Relaxed point defects in CuMgInTe3 (Cm)

Each is one defect in a periodic cell, named by the atoms that it adds and removes. Nearby atoms may have rearranged, and its site needn't be the most stable one. Unless it was free, the lattice is the bulk crystal's, which may come from another functional.

One Te vacancy (Cu8In8Mg8Te23, charge +2), relaxed in r2SCAN+rVV10:
47
Lattice="2.6695 8.8859 -5.6816 2.6695 -8.8859 -5.6816 -12.0784 0 -5.6785" pbc="T T T"
Mg -3.201 -0.002 -15.133
In -6.057 -2.234 -13.431
In -6.055 2.232 -13.431
In 1.748 -0.001 -12.788
Te -6.879 -4.437 -11.863
Te -6.849 -0.001 -11.881
Te -6.878 4.433 -11.862
Te 0.489 -2.28 -11.847
Te 0.492 2.28 -11.847
Cu -2.053 -2.189 -11.362
Cu -9.378 -0.002 -11.392
Cu -2.05 2.19 -11.36
Cu -9.398 -4.445 -11.312
Cu -9.398 4.443 -11.312
Te -2.658 -4.365 -10.154
Te -2.616 0 -10.213
Te -2.659 4.363 -10.153
Mg -5.283 -0.003 -9.569
Mg -5.348 -4.397 -9.535
Mg 2.099 -2.241 -9.483
Mg 2.101 2.24 -9.48
Mg -5.35 4.389 -9.531
Te -5.9 -6.622 -7.975
Te -5.931 -2.176 -7.989
Te 1.472 -0.001 -7.988
Te -5.932 2.167 -7.986
Te -5.903 6.618 -7.975
Te 1.511 -4.442 -7.93
Te 1.512 4.442 -7.93
In -1.255 -4.409 -7.775
In -8.712 -2.278 -7.762
In -1.315 0 -7.785
In -8.712 2.274 -7.763
In -1.254 4.408 -7.773
Te -9.535 -0.001 -6.283
Te -2.085 -2.21 -6.164
Te -2.084 2.209 -6.162
Cu -4.503 -2.803 -6.049
Cu -4.503 2.801 -6.049
Cu -12.059 -0.002 -5.695
Te 2.093 -6.679 -4.535
Te 2.122 -2.205 -4.539
Te 2.123 2.202 -4.539
Te 2.092 6.676 -4.536
Mg -0.526 -2.308 -3.846
Mg -0.525 2.307 -3.845
Te -1.06 -0.001 -2.385

One Te vacancy (Cu8In8Mg8Te23, charge +1, atomic moments summing to 0.6 μB), relaxed in r2SCAN+rVV10:
47
Lattice="2.6695 8.8859 -5.6816 2.6695 -8.8859 -5.6816 -12.0784 0 -5.6785" pbc="T T T"
Cu -6.752 -0.002 -16.998
Mg -3.156 -0.002 -15.133
Te -3.204 -2.254 -13.618
Te -3.203 2.252 -13.618
In -6.036 -2.24 -13.423
In -6.035 2.237 -13.423
Te 0.551 -2.173 -11.908
Te -6.831 -0.002 -11.859
Te 0.551 2.171 -11.908
Te -6.861 -4.44 -11.838
Te -6.861 4.436 -11.839
Cu -9.373 -0.002 -11.367
Cu -1.945 -2.205 -11.338
Cu -1.944 2.203 -11.338
Te -2.581 -0.001 -10.202
Te -2.627 -4.351 -10.106
Te -2.628 4.351 -10.106
Mg -5.315 -4.408 -9.506
Mg 2.079 -2.191 -9.547
Mg -5.25 -0.001 -9.545
Mg 2.079 2.189 -9.546
Mg -5.316 4.406 -9.506
Te 1.495 -4.416 -7.99
Te 1.476 -0.001 -7.963
Te 1.495 4.413 -7.989
Te -5.907 -2.176 -7.949
Te -5.906 2.174 -7.948
In -8.702 -2.273 -7.759
In -1.311 -0.001 -7.753
In -8.701 2.269 -7.758
In -1.274 -4.457 -7.681
In -1.274 4.455 -7.681
Te -9.567 -0.002 -6.274
Te -2.061 -2.203 -6.111
Te -2.061 2.2 -6.112
Cu -4.492 -2.767 -5.97
Cu -4.491 2.766 -5.97
Cu 2.67 -4.44 -5.696
Cu 2.671 4.435 -5.695
Te 2.1 -6.65 -4.52
Te 2.115 -2.22 -4.534
Te 2.116 2.216 -4.532
Te 2.1 6.647 -4.52
Mg -0.527 -2.201 -3.743
Mg -0.527 2.198 -3.744
In -4.094 -0.001 -2.383
Te -1.239 -0.001 -2.254

One Mg vacancy (Cu8In8Mg7Te24, charge -2), relaxed in r2SCAN+rVV10:
47
Lattice="2.6695 8.8859 -5.6816 2.6695 -8.8859 -5.6816 -12.0784 0 -5.6785" pbc="T T T"
In -5.879 -2.246 -13.41
In -5.879 2.251 -13.41
Te -6.815 -4.452 -11.851
Te 0.529 -2.201 -11.874
Te -6.821 0.002 -11.875
Te 0.527 2.206 -11.873
Te -6.815 4.457 -11.85
Cu -2.078 -2.235 -11.483
Cu -2.079 2.241 -11.483
Cu -9.368 -4.462 -11.357
Cu -9.373 0.003 -11.367
Cu -9.367 4.467 -11.356
Te -9.937 -6.684 -10.164
Te -2.634 -4.437 -10.232
Te -2.606 0.002 -10.234
Te -2.634 4.442 -10.232
Te -9.936 6.689 -10.164
Mg 2.12 -2.222 -9.546
Mg -5.288 0.001 -9.519
Mg 2.119 2.225 -9.546
Mg -5.312 -4.541 -9.443
Mg -5.311 4.544 -9.442
Te -5.842 -6.865 -8.112
Te -5.841 6.869 -8.112
Te 1.467 -4.435 -7.977
Te -5.917 -2.238 -7.999
Te 1.461 0.002 -7.985
Te -5.917 2.24 -7.999
Te 1.467 4.437 -7.976
In -1.355 -4.441 -7.767
In -1.354 0.002 -7.762
In -1.354 4.445 -7.768
In -8.721 -2.126 -7.684
In -8.721 2.13 -7.684
Te -2.183 -2.212 -6.161
Te -2.183 2.217 -6.163
Te -9.325 0.002 -5.98
Cu -4.754 -2.134 -5.653
Cu -11.887 0.004 -5.699
Cu -4.754 2.138 -5.652
Te 2.114 -2.225 -4.506
Te -5.531 0.002 -4.477
Te 2.115 2.23 -4.506
Mg -0.571 -2.207 -3.835
Mg -0.571 2.21 -3.836
Te -1.163 0.002 -2.258
In -4.011 0.003 -2.216

One Mg vacancy (Cu8In8Mg7Te24, charge -1, atomic moments summing to 0.7 μB), relaxed in r2SCAN+rVV10:
47
Lattice="2.6695 8.8859 -5.6816 2.6695 -8.8859 -5.6816 -12.0784 0 -5.6785" pbc="T T T"
In -5.884 -2.227 -13.428
In -5.885 2.231 -13.428
Te -6.817 -4.434 -11.864
Te 0.537 -2.202 -11.885
Te -6.827 0.002 -11.882
Te 0.537 2.204 -11.886
Te -6.818 4.438 -11.864
Cu -2.058 -2.223 -11.476
Cu -2.059 2.229 -11.476
Cu -9.366 -4.451 -11.361
Cu -9.379 0.002 -11.368
Cu -9.366 4.456 -11.359
Te -9.93 -6.677 -10.184
Te -2.641 -4.416 -10.227
Te -2.605 0.002 -10.22
Te -2.64 4.423 -10.23
Te -9.93 6.683 -10.183
Mg -5.329 -4.533 -9.454
Mg 2.125 -2.217 -9.546
Mg -5.296 0.002 -9.521
Mg 2.125 2.221 -9.546
Mg -5.328 4.535 -9.454
Te -5.824 -6.864 -8.098
Te -5.823 6.866 -8.099
Te 1.464 -4.425 -7.975
Te -5.929 -2.234 -7.986
Te 1.462 0.002 -7.984
Te -5.929 2.237 -7.985
Te 1.464 4.429 -7.974
In -1.344 -4.436 -7.764
In -1.342 0.002 -7.755
In -1.344 4.44 -7.766
In -8.741 -2.129 -7.681
In -8.741 2.132 -7.68
Te -2.188 -2.209 -6.151
Te -2.187 2.213 -6.151
Te -9.33 0.002 -5.971
Cu -11.892 0.003 -5.697
Cu -4.76 -2.16 -5.644
Cu -4.761 2.169 -5.642
Te 2.112 -2.221 -4.507
Te -5.52 0.004 -4.503
Te 2.113 2.226 -4.506
Mg -0.567 -2.213 -3.825
Mg -0.567 2.216 -3.826
Te -1.166 0.002 -2.26
In -3.992 0.002 -2.203

One In vacancy (Cu8In7Mg8Te24, charge -3), relaxed in r2SCAN+rVV10:
47
Lattice="2.6695 8.8859 -5.6816 2.6695 -8.8859 -5.6816 -12.0784 0 -5.6785" pbc="T T T"
Te -3.197 -2.183 -13.639
Te -3.199 2.179 -13.643
In -6.002 -2.232 -13.488
In -6.003 2.229 -13.488
Te 0.58 -2.014 -11.977
Te 0.578 2.012 -11.975
Te -6.837 -4.45 -11.853
Te -6.823 -0.002 -11.862
Te -6.838 4.446 -11.852
Cu -9.394 -0.001 -11.385
Cu -1.893 -2.245 -11.334
Cu -1.898 2.247 -11.34
Te -2.571 -4.458 -10.175
Te -2.587 0 -10.178
Te -2.572 4.457 -10.175
Mg 1.961 -2.255 -9.628
Mg 1.96 2.252 -9.628
Mg -5.238 -4.477 -9.503
Mg -5.257 -0.002 -9.501
Mg -5.239 4.474 -9.502
Te 1.457 -4.454 -8.013
Te -5.889 -2.235 -7.969
Te 1.473 -0.001 -8.009
Te -5.889 2.233 -7.969
Te 1.455 4.45 -8.013
In -8.693 -2.198 -7.76
In -8.691 2.194 -7.761
In -1.328 -0.001 -7.698
In -1.36 -4.586 -7.647
In -1.361 4.584 -7.647
Te -2.123 -2.253 -6.17
Te -2.124 2.251 -6.17
Te -9.507 -0.002 -6.141
Cu 2.661 -4.463 -5.712
Cu 2.66 4.462 -5.712
Cu -4.7 -2.123 -5.631
Cu -4.7 2.123 -5.631
Te 2.05 -6.693 -4.548
Te 2.069 -2.228 -4.53
Te 2.07 2.226 -4.53
Te 2.051 6.693 -4.548
Te -5.062 0 -4.282
Mg -7.704 -0.003 -3.913
Mg -0.621 -2.082 -3.743
Mg -0.62 2.078 -3.744
Te -1.485 -0.001 -2.283
Cu -0.026 0.002 -0.176

One In vacancy (Cu8In7Mg8Te24, charge -2, atomic moments summing to 0.7 μB), relaxed in r2SCAN+rVV10:
47
Lattice="2.6695 8.8859 -5.6816 2.6695 -8.8859 -5.6816 -12.0784 0 -5.6785" pbc="T T T"
Te -3.209 -2.199 -13.644
Te -3.209 2.196 -13.645
In -6.022 -2.225 -13.5
In -6.022 2.224 -13.501
Te 0.558 -2.002 -12.04
Te 0.557 2 -12.039
Te -6.822 -0.001 -11.861
Te -6.839 -4.431 -11.844
Te -6.839 4.429 -11.845
Cu -1.899 -2.229 -11.354
Cu -9.389 -0.001 -11.381
Cu -1.901 2.228 -11.354
Te -2.568 -4.414 -10.156
Te -2.582 -0.001 -10.179
Te -2.568 4.413 -10.156
Mg 1.963 -2.22 -9.672
Mg 1.963 2.217 -9.672
Mg -5.246 -4.454 -9.494
Mg -5.253 -0.001 -9.501
Mg -5.247 4.452 -9.493
Te 1.469 -4.419 -8.031
Te 1.477 -0.001 -8.009
Te 1.469 4.415 -8.03
Te -5.884 -2.214 -7.919
Te -5.882 2.212 -7.917
In -8.704 -2.207 -7.74
In -1.318 -0.001 -7.7
In -8.703 2.205 -7.739
In -1.329 -4.57 -7.639
In -1.328 4.568 -7.639
Te -2.095 -2.249 -6.143
Te -9.516 -0.002 -6.136
Te -2.095 2.247 -6.143
Cu 2.658 -4.452 -5.72
Cu 2.659 4.451 -5.72
Cu -4.68 -2.2 -5.597
Cu -4.679 2.198 -5.595
Te 2.05 -6.689 -4.573
Te 2.05 6.688 -4.572
Te 2.084 -2.225 -4.517
Te 2.085 2.224 -4.517
Te -5.094 -0.002 -4.389
Mg -7.784 -0.002 -3.881
Mg -0.596 -2.087 -3.705
Mg -0.595 2.084 -3.707
Te -1.516 -0.001 -2.283
Cu -0.037 -0.001 -0.187

One interstitial Te atom (Cu8In8Mg8Te25, charge -2), loosely relaxed in r2SCAN+rVV10:
49
Lattice="2.6695 8.8859 -5.6816 2.6695 -8.8859 -5.6816 -12.0784 0 -5.6785" pbc="T T T"
Te -7.195 1.217 -14.212
Te -3.24 -2.141 -13.583
Te -3.178 2.134 -13.545
In -6.055 -1.976 -13.416
Te -6.687 -4.348 -11.919
Te 0.509 -2.253 -11.865
Te 0.548 2.185 -11.75
Te -6.869 4.418 -11.653
Te -6.944 -0.147 -11.48
Cu -9.211 -4.311 -11.387
Cu -2.028 -2.231 -11.301
Cu -1.966 2.185 -11.286
Cu -9.403 4.397 -11.271
Te -2.629 -4.466 -10.178
Te -2.587 -0.02 -10.108
Te -2.665 4.365 -10.101
Mg 2.086 -2.064 -9.569
Mg 2.308 2.112 -9.455
Mg -5.297 -4.549 -9.398
Mg -5.237 -0.063 -9.357
Mg -5.354 4.493 -9.39
In -8.352 -5.257 -8.776
Te 1.487 -4.303 -8.079
Te -5.951 -2.277 -7.88
Te 1.379 -0.016 -7.863
Te -5.901 2.203 -7.915
Te 1.493 4.296 -7.903
In -1.301 -4.545 -7.753
In -8.696 2.234 -7.704
In -1.301 4.361 -7.704
In -8.778 -2.29 -7.574
In -1.379 -0.089 -7.625
Te -2.254 -2.379 -6.192
Te -9.553 0.031 -6.134
Te -2.159 2.186 -6.089
Cu -4.784 -2.316 -5.591
Cu 2.57 -0.065 -5.554
Cu -4.705 2.198 -5.638
Te 1.832 -6.649 -5.52
Te 2.071 6.64 -4.555
Te -5.311 -0.041 -4.523
Te 1.997 -2.253 -4.408
Te 2.04 2.184 -4.443
Mg -0.672 -2.503 -3.929
Mg -7.972 0.056 -3.794
Mg -0.61 2.214 -3.735
Te -1.326 -0.214 -2.584
In -4.074 -0.006 -2.052
Cu -0.041 -0.213 -0.347

One interstitial Te atom (Cu8In8Mg8Te25, charge -1, atomic moments summing to 0.7 μB), loosely relaxed in r2SCAN+rVV10:
49
Lattice="2.6695 8.8859 -5.6816 2.6695 -8.8859 -5.6816 -12.0784 0 -5.6785" pbc="T T T"
Te -7.206 1.085 -14.079
Te -3.259 -2.131 -13.612
In -6.072 -2.03 -13.417
Te -6.711 -4.389 -11.897
Te 0.536 -2.237 -11.872
Te 0.512 2.181 -11.794
Te -6.836 4.458 -11.756
Cu -2 -2.192 -11.352
Te -6.967 -0.266 -11.41
Cu -9.379 4.367 -11.35
Cu -2.019 2.235 -11.314
Cu -9.185 -4.437 -11.125
Te -2.518 -4.429 -10.198
Te -2.598 0.007 -10.158
Te -2.654 4.416 -10.118
Mg 2.095 -2.144 -9.555
Mg -5.341 -8.796 -9.47
Mg -5.177 -4.413 -9.501
Mg 2.222 2.064 -9.424
Mg -5.333 4.51 -9.442
Mg -5.218 -0.007 -9.336
In -8.42 -5.45 -8.668
Te -5.824 -6.582 -7.957
Te 1.545 -4.332 -7.963
Te -5.97 -2.251 -7.902
Te 1.375 -0.078 -7.852
Te -5.902 2.257 -7.919
Te 1.466 4.293 -7.942
In -1.262 -4.523 -7.733
In -1.382 -0.068 -7.673
In -8.695 2.237 -7.736
In -1.325 4.367 -7.703
In -8.775 -2.166 -7.565
Te -2.258 -2.339 -6.221
Te -9.588 0.087 -6.119
Te -2.156 2.183 -6.106
Cu -4.782 -2.27 -5.622
Cu -4.698 2.2 -5.643
Cu 2.546 -0.121 -5.528
Te 1.781 -6.729 -5.404
Te 2.087 6.585 -4.575
Te -5.343 -0.019 -4.523
Te 2.067 2.171 -4.485
Te 1.985 -2.301 -4.354
Mg -0.708 -2.48 -3.934
Mg -0.587 2.255 -3.763
Te -1.3 -0.172 -2.595
In -4.05 -0.003 -2.082
Cu -0.066 -0.249 -0.343

One interstitial Mg atom (Cu8In8Mg9Te24, charge +1, atomic moments summing to 0.6 μB), relaxed in r2SCAN+rVV10:
49
Lattice="2.6695 8.8859 -5.6816 2.6695 -8.8859 -5.6816 -12.0784 0 -5.6785" pbc="T T T"
Cu -6.78 0.068 -16.895
Te -7.291 2.22 -15.555
Te -3.286 -2.184 -13.628
In -6.087 -2.262 -13.432
In -5.404 2.221 -13.21
Mg -8.54 2.221 -12.729
Te 0.557 -2.204 -11.865
Te -6.912 -4.461 -11.83
Te -6.878 -0.079 -11.77
Te -6.878 4.522 -11.77
Cu -1.975 -2.15 -11.403
Cu -2.017 2.221 -11.388
Cu -9.45 -4.514 -11.214
Te -2.526 -4.375 -10.268
Te -2.621 0.028 -10.213
Te -2.621 4.414 -10.214
Mg 2.037 2.221 -9.755
Mg -5.199 -4.332 -9.615
Mg 2.061 -2.255 -9.476
Mg -5.292 -0.038 -9.448
Mg -5.291 4.481 -9.448
Te -5.351 -6.665 -8.204
Te 1.455 0.063 -8.015
Te -5.886 2.221 -7.955
Te 1.455 4.38 -8.015
Te 1.502 -4.461 -7.889
Te -5.956 -2.259 -7.947
In -1.293 -4.422 -7.8
In -8.757 -2.181 -7.751
In -1.375 0.022 -7.736
In -8.649 2.221 -7.658
In -1.374 4.42 -7.737
Te -2.146 -6.665 -6.282
Te -2.113 -2.239 -6.182
Te -9.582 0.017 -6.149
Te -2.166 2.221 -6.145
Cu -4.646 -2.294 -5.721
Cu 2.626 -0.004 -5.668
Cu -4.708 2.222 -5.652
Cu 2.626 4.446 -5.668
Te -5.195 -0.068 -4.587
Te 2.039 -2.229 -4.517
Te 2.039 6.67 -4.517
Te 2.053 2.221 -4.433
Mg -7.869 -0.111 -3.933
Mg -0.609 -2.188 -3.794
Mg -0.659 2.221 -3.795
Te -1.167 0.017 -2.206
In -3.962 -0.021 -2.119

Te in place of one Cu atom (Cu7In8Mg8Te25, charge +3), relaxed in r2SCAN+rVV10:
48
Lattice="2.6695 8.8859 -5.6816 2.6695 -8.8859 -5.6816 -12.0784 0 -5.6785" pbc="T T T"
In -5.934 -2.221 -13.341
In -5.933 2.211 -13.337
Te 0.483 -2.257 -11.865
Te -6.849 -0.007 -11.872
Te 0.481 2.254 -11.865
Te -6.81 -4.437 -11.835
Te -6.81 4.431 -11.836
Cu -9.335 -4.283 -11.46
Cu -9.335 4.279 -11.462
Cu -9.367 -0.003 -11.399
Cu -2.041 -2.224 -11.333
Te 5.284 0.004 -11.307
Cu -2.042 2.219 -11.333
Te -2.585 -4.452 -10.218
Te -2.601 -0.002 -10.212
Te -2.586 4.448 -10.221
Mg -5.226 -4.441 -9.503
Mg 1.933 -2.208 -9.509
Mg -5.264 -0.002 -9.527
Mg 1.928 2.203 -9.509
Mg -5.227 4.437 -9.505
Te -5.863 -6.645 -7.963
Te 1.439 -4.431 -7.972
Te -5.836 -2.223 -7.976
Te 1.473 -0.003 -7.963
Te -5.835 2.22 -7.977
Te 1.438 4.427 -7.974
Te -5.863 6.64 -7.962
In -1.359 -4.424 -7.757
In -8.595 -2.36 -7.823
In -1.331 -0.003 -7.766
In -8.594 2.356 -7.822
In -1.36 4.422 -7.76
Te -9.125 -0.003 -6.254
Te -2.146 -2.205 -6.187
Te -2.144 2.203 -6.189
Cu -4.67 -2.227 -5.683
Cu -4.668 2.226 -5.684
Te -5.25 0 -4.562
Te 2.104 -2.171 -4.522
Te 2.105 2.167 -4.523
Te 2.004 -6.297 -4.39
Te 2.007 6.293 -4.396
Mg -0.568 -2.355 -3.907
Mg -0.567 2.353 -3.909
Mg -7.867 -0.004 -3.714
Te -1.389 0 -2.572
In -4.208 -0.001 -2.02

Te in place of one Cu atom (Cu7In8Mg8Te25, charge +1), loosely relaxed in r2SCAN+rVV10:
48
Lattice="2.6695 8.8859 -5.6816 2.6695 -8.8859 -5.6816 -12.0784 0 -5.6785" pbc="T T T"
In -5.883 -2.257 -13.299
In -5.885 2.253 -13.304
Te -6.815 -0.002 -11.867
Te -6.744 -4.506 -11.833
Te -6.744 4.502 -11.835
Cu -9.277 -4.312 -11.505
Cu -9.274 4.305 -11.5
Cu -1.995 -2.213 -11.357
Cu -9.348 -0.007 -11.363
Cu -1.993 2.208 -11.357
Te 4.344 -0.008 -11.003
Te -2.574 -4.442 -10.233
Te -9.898 -2.212 -10.2
Te -2.551 -0.002 -10.188
Te -9.894 2.201 -10.202
Te -2.573 4.437 -10.232
Te -10.071 -6.197 -9.945
Te -10.068 6.188 -9.938
Mg -5.219 -4.484 -9.488
Mg 1.992 -2.147 -9.524
Mg -5.219 -0.001 -9.531
Mg 1.985 2.155 -9.518
Mg -5.219 4.481 -9.49
Te -5.82 -6.726 -7.99
Te 1.447 -4.41 -7.997
Te -5.796 -2.236 -8.007
Te -5.794 2.234 -8.008
Te 1.444 4.414 -7.99
Te -5.82 6.723 -7.991
Te 1.44 0.001 -7.913
In -1.335 -4.44 -7.766
In -8.558 -2.188 -7.768
In -8.556 2.187 -7.768
In -1.339 4.433 -7.761
In -1.349 -0.003 -7.698
Te -9.524 0.001 -6.328
Te -2.14 -6.673 -6.216
Te -2.122 -2.245 -6.157
Te -2.122 2.239 -6.154
Te -2.142 6.668 -6.215
Cu -4.661 -2.23 -5.694
Cu -4.661 2.225 -5.694
Te -5.331 -0.002 -4.62
Mg -8.01 -0.001 -3.999
Mg -0.496 -2.344 -3.888
Mg -0.491 2.341 -3.885
Te -1.354 -0.001 -2.654
In -4.136 -0.004 -2.156

Te in place of one Mg atom (Cu8In8Mg7Te25, charge +2), relaxed in r2SCAN+rVV10:
48
Lattice="2.6695 8.8859 -5.6816 2.6695 -8.8859 -5.6816 -12.0784 0 -5.6785" pbc="T T T"
Te -3.247 -2.395 -13.476
Te -3.244 2.382 -13.48
In -6.105 -2.213 -13.418
In -6.105 2.209 -13.419
Te -6.875 -4.448 -11.86
Te 0.544 -2.236 -11.86
Te 0.545 2.232 -11.86
Te -6.876 4.445 -11.861
Te -6.841 -0.002 -11.83
Cu -9.385 -0.001 -11.389
Cu -1.96 -2.217 -11.273
Cu -1.961 2.217 -11.273
Te -2.585 -4.449 -10.192
Te -2.596 -0.001 -10.164
Te -2.59 4.449 -10.196
Mg -5.261 -4.399 -9.576
Mg -5.266 4.386 -9.575
Mg 2.107 -2.219 -9.517
Mg -5.271 -0.004 -9.5
Mg 2.103 2.218 -9.514
Te 1.477 -4.438 -7.992
Te -5.892 -2.232 -7.973
Te 1.492 -0.002 -7.988
Te -5.895 2.223 -7.969
Te 1.472 4.436 -7.988
In -8.679 -2.31 -7.834
In -8.681 2.307 -7.834
In -1.295 -4.433 -7.738
In -1.282 -0.002 -7.734
In -1.301 4.429 -7.741
Te -9.621 -0.001 -6.432
Te -2.133 -2.212 -6.172
Te -2.135 2.208 -6.173
Cu 2.655 -4.451 -5.703
Cu -4.66 -2.247 -5.699
Cu -4.661 2.245 -5.694
Cu 2.653 4.451 -5.701
Te 2.1 -2.22 -4.577
Te -5.121 -0.002 -4.588
Te 2.1 2.219 -4.578
Te 2.113 -6.667 -4.544
Te 2.116 6.668 -4.544
Mg -0.565 -2.235 -3.838
Te -8.008 -0.009 -3.803
Mg -0.565 2.231 -3.841
Te -1.19 -0.001 -2.318
In -3.953 -0.002 -1.993
Cu -0.008 0.002 -0.021

Te in place of one Mg atom (Cu8In8Mg7Te25, charge +1, atomic moments summing to 0.7 μB), loosely relaxed in r2SCAN+rVV10:
48
Lattice="2.6695 8.8859 -5.6816 2.6695 -8.8859 -5.6816 -12.0784 0 -5.6785" pbc="T T T"
Te -2.318 -0.003 -14.654
Te -3.341 -2.483 -13.441
In -6.165 -2.242 -13.43
In -6.164 2.238 -13.431
Te -3.342 2.476 -13.442
Te -6.897 -4.491 -11.874
Te 0.516 -2.197 -11.886
Te 0.517 2.195 -11.885
Te -6.895 4.486 -11.875
Te -6.858 -0.001 -11.849
Cu -1.988 -2.252 -11.259
Cu -1.988 2.25 -11.26
Te -2.59 -4.481 -10.173
Te -2.597 0 -10.192
Te -2.59 4.479 -10.172
Mg -5.282 -4.414 -9.598
Mg -5.281 4.408 -9.598
Mg 2.072 -2.217 -9.544
Mg -5.273 -0.002 -9.519
Mg 2.072 2.213 -9.543
Te 1.485 -4.449 -8.012
Te -5.911 -2.233 -8.018
Te 1.481 -0.002 -7.999
Te -5.912 2.228 -8.016
Te 1.484 4.447 -8.013
In -8.712 -2.206 -7.802
In -1.294 -0.003 -7.751
In -8.713 2.202 -7.802
In -1.285 -4.472 -7.734
In -1.285 4.469 -7.734
Te -2.113 -2.237 -6.201
Te -9.497 -0.001 -6.233
Te -2.113 2.232 -6.201
Cu -4.649 -2.277 -5.772
Cu -4.649 2.272 -5.77
Cu 2.639 -4.467 -5.701
Cu -11.997 -0.003 -5.716
Cu 2.678 -0.001 -5.714
Cu 2.641 4.464 -5.704
Te -5.038 -0.003 -4.683
Te 2.077 -6.687 -4.562
Te 2.099 -2.227 -4.577
Te 2.099 2.225 -4.579
Te 2.077 6.681 -4.561
Mg -0.559 -2.22 -3.86
Mg -0.56 2.217 -3.86
Te -1.148 -0.001 -2.312
In -3.927 -0.001 -2.093

Te in place of one In atom (Cu8In7Mg8Te25, charge +1), relaxed in r2SCAN+rVV10:
48
Lattice="2.6695 8.8859 -5.6816 2.6695 -8.8859 -5.6816 -12.0784 0 -5.6785" pbc="T T T"
In -6.03 -2.209 -13.441
In -6.033 2.203 -13.441
Te -6.836 -4.432 -11.871
Te -6.844 -0.003 -11.86
Te -6.836 4.427 -11.871
Te 0.434 -2.405 -11.738
Te 0.435 2.399 -11.739
Cu -9.367 -4.453 -11.351
Cu -2.09 -2.249 -11.353
Cu -9.382 -0.002 -11.376
Cu -2.09 2.248 -11.355
Cu -9.366 4.45 -11.353
Te -2.629 -4.467 -10.192
Te -2.62 -0.001 -10.215
Te -2.628 4.464 -10.193
Mg -5.312 -4.435 -9.515
Mg 2.122 -2.232 -9.482
Mg -5.289 -0.003 -9.523
Mg 2.119 2.224 -9.483
Mg -5.311 4.429 -9.515
Te -5.91 -6.661 -7.985
Te 1.479 -4.448 -7.951
Te -5.904 -2.211 -7.965
Te 1.482 -0.003 -7.978
Te -5.902 2.205 -7.964
Te 1.476 4.439 -7.951
Te -5.907 6.656 -7.986
In -1.306 -4.408 -7.766
In -8.701 -2.229 -7.753
In -1.303 -0.003 -7.783
In -8.698 2.226 -7.753
In -1.309 4.402 -7.763
Te -2.131 -2.202 -6.195
Te -9.485 -0.001 -6.168
Te -2.13 2.196 -6.193
Cu -4.67 -2.239 -5.705
Cu -12.031 -0.001 -5.695
Cu -4.669 2.237 -5.704
Te -5.231 -0.002 -4.6
Te 2.105 -6.672 -4.54
Te 2.122 -2.223 -4.541
Te 2.126 2.219 -4.542
Te 2.107 6.668 -4.54
Mg -0.545 -2.304 -3.889
Mg -0.541 2.295 -3.89
Mg -7.949 -0.003 -3.813
Te -0.983 -0.003 -2.381
Te -3.913 -0.004 -2.025

Cu in place of one Te atom (Cu9In8Mg8Te23, charge +1), relaxed in r2SCAN+rVV10:
48
Lattice="2.6695 8.8859 -5.6816 2.6695 -8.8859 -5.6816 -12.0784 0 -5.6785" pbc="T T T"
In -5.982 -2.187 -13.488
In -5.98 2.188 -13.487
Te -6.846 0 -11.87
Te -6.806 -4.361 -11.813
Te -6.805 4.362 -11.813
Cu -9.365 -4.389 -11.382
Cu -1.974 -2.182 -11.412
Cu -1.974 2.182 -11.412
Cu -9.364 4.384 -11.383
Cu -9.393 -0.002 -11.315
Cu 5.226 -0.002 -11.29
Te -2.609 0 -10.191
Te -2.632 -4.331 -10.13
Te -9.97 -2.215 -10.13
Te -9.97 2.211 -10.128
Te -2.63 4.331 -10.131
Mg 2.041 -2.153 -9.617
Mg 2.041 2.15 -9.618
Mg -5.283 0 -9.532
Mg -5.307 -4.364 -9.405
Mg -5.305 4.363 -9.406
Te -5.823 -6.716 -8.035
Te 1.467 -4.35 -7.982
Te 1.466 4.347 -7.983
Te -5.824 6.714 -8.035
Te 1.465 -0.001 -7.943
Te -5.943 -2.1 -7.804
Te -5.943 2.099 -7.803
In -1.317 -4.442 -7.681
In -1.326 0 -7.736
In -1.318 4.44 -7.681
In -8.775 -2.208 -7.633
In -8.775 2.209 -7.632
Te -2.144 -6.789 -6.351
Te -2.143 6.787 -6.352
Te -2.112 -2.185 -6.062
Te -2.112 2.184 -6.061
Te -9.561 0 -6.037
Cu -4.609 -2.446 -5.677
Cu -4.609 2.446 -5.677
Cu -4.978 0 -5.146
Te 2.077 6.609 -4.55
Te 2.077 -6.613 -4.549
Mg -7.643 -0.002 -3.951
Mg -0.552 -2.213 -3.69
Mg -0.552 2.21 -3.69
In -4.216 0 -2.673
Te -1.371 -0.001 -2.269

Cu in place of one Te atom (Cu9In8Mg8Te23, charge +3), relaxed in r2SCAN+rVV10:
48
Lattice="2.6695 8.8859 -5.6816 2.6695 -8.8859 -5.6816 -12.0784 0 -5.6785" pbc="T T T"
Cu -6.596 -0.005 -16.52
Te -3.243 -2.173 -13.694
Te -3.242 2.169 -13.694
In -6.012 -2.195 -13.422
In -6.012 2.19 -13.424
In 0.59 0.003 -13.236
Te -6.856 -0.002 -11.854
Te -6.823 -4.396 -11.817
Te 0.499 -2.326 -11.765
Te 0.498 2.33 -11.763
Te -6.825 4.39 -11.818
Cu -9.322 -4.554 -11.446
Cu -2.054 -2.204 -11.397
Cu -2.055 2.205 -11.396
Cu -9.326 4.537 -11.44
Cu -9.383 -0.01 -11.342
Te -2.691 -4.412 -10.246
Te -9.909 -2.297 -10.193
Te -2.626 0.001 -10.22
Te -9.906 2.278 -10.19
Te -2.693 4.415 -10.249
Mg -5.291 0 -9.541
Mg -5.317 -4.443 -9.441
Mg 2.052 -2.184 -9.405
Mg 2.052 2.191 -9.406
Mg -5.319 4.441 -9.443
Cu -9.816 -0.016 -8.925
Te 1.388 -4.448 -7.924
Te -5.878 -2.188 -7.947
Te 1.419 0.003 -7.878
Te -5.877 2.187 -7.946
Te 1.388 4.452 -7.922
In -1.424 -4.412 -7.816
In -1.37 0.002 -7.769
In -1.425 4.415 -7.82
In -8.616 -2.351 -7.682
In -8.615 2.344 -7.68
Te -9.665 -0.002 -6.313
Te -2.23 -2.201 -6.187
Te -2.231 2.207 -6.189
Cu -4.761 -2.25 -5.636
Cu -4.762 2.253 -5.633
Te 2.029 -6.622 -4.489
Te -5.297 0.001 -4.542
Te 2.029 6.613 -4.487
Mg -0.493 -2.67 -4.13
Mg -0.487 2.689 -4.142
Mg -8.027 -0.002 -3.96
